Relaxed point defects in La3Ag4Mg2As6 (P31m)

Each is one defect in a periodic cell, named by the atoms that it adds and removes. Nearby atoms may have rearranged, and its site needn't be the most stable one. Unless it was free, the lattice is the bulk crystal's, which may come from another functional.

One La vacancy (Ag16As24La11Mg8), relaxed in r2SCAN:
59
Lattice="0 13.1498 7.1207 -7.592 13.1498 14.2414 11.3881 -19.7247 -7.1207" pbc="T T T"
La 8.881 -6.577 0.042
La 5.065 -4.355 0.009
La 1.285 -2.139 0.014
As 7.591 -8.762 1.74
As 3.794 -6.547 1.743
As 7.591 -4.377 1.74
As 3.814 -2.157 1.723
As 0.005 0.003 1.754
Ag 6.299 -6.57 2.6
Ag 2.553 -4.369 2.582
Ag 6.316 -2.169 2.556
Ag 2.522 -0.007 2.55
Ag -1.245 2.18 2.596
Mg 7.637 -4.461 4.431
Mg 3.795 -2.19 4.356
Mg 3.785 2.177 4.356
Mg 0.001 4.376 4.362
Ag 7.595 -0.012 4.474
As 6.309 -2.246 5.348
As -1.263 2.255 5.323
As -1.218 6.583 5.35
As 2.567 -0.006 5.359
As 6.296 2.223 5.36
As 2.511 4.343 5.357
La 1.193 2.138 7.126
La 1.304 6.579 7.143
La 5.086 -0.008 7.155
La 5.044 4.411 7.156
La -2.55 8.74 7.165
As 3.788 -2.19 8.83
As 3.78 2.189 8.843
As 0 4.375 8.842
As 0.014 8.764 8.828
Ag 2.508 -0.002 9.706
Ag 2.541 4.414 9.696
Ag -1.284 6.572 9.693
Ag -5.044 8.748 9.709
Ag -1.242 10.969 9.715
Mg 3.796 2.209 11.489
Mg -0.009 4.369 11.487
Mg 0 8.759 11.482
Ag -3.794 6.582 11.603
Ag 3.787 6.568 11.599
Mg -3.749 11.041 11.555
Ag -0.039 13.152 11.625
As -1.259 10.894 12.436
As 2.49 4.338 12.479
As -1.214 6.565 12.478
As -5.078 8.824 12.466
As 2.505 8.806 12.475
As -5.083 13.151 12.453
La 1.194 10.996 14.249
La -6.313 15.29 14.257
La -2.539 17.501 14.265
As -0.026 13.143 16.05
As -3.79 15.309 15.967
As -3.795 19.704 15.984
Ag -1.284 15.301 16.784
Ag -5.042 17.524 16.821
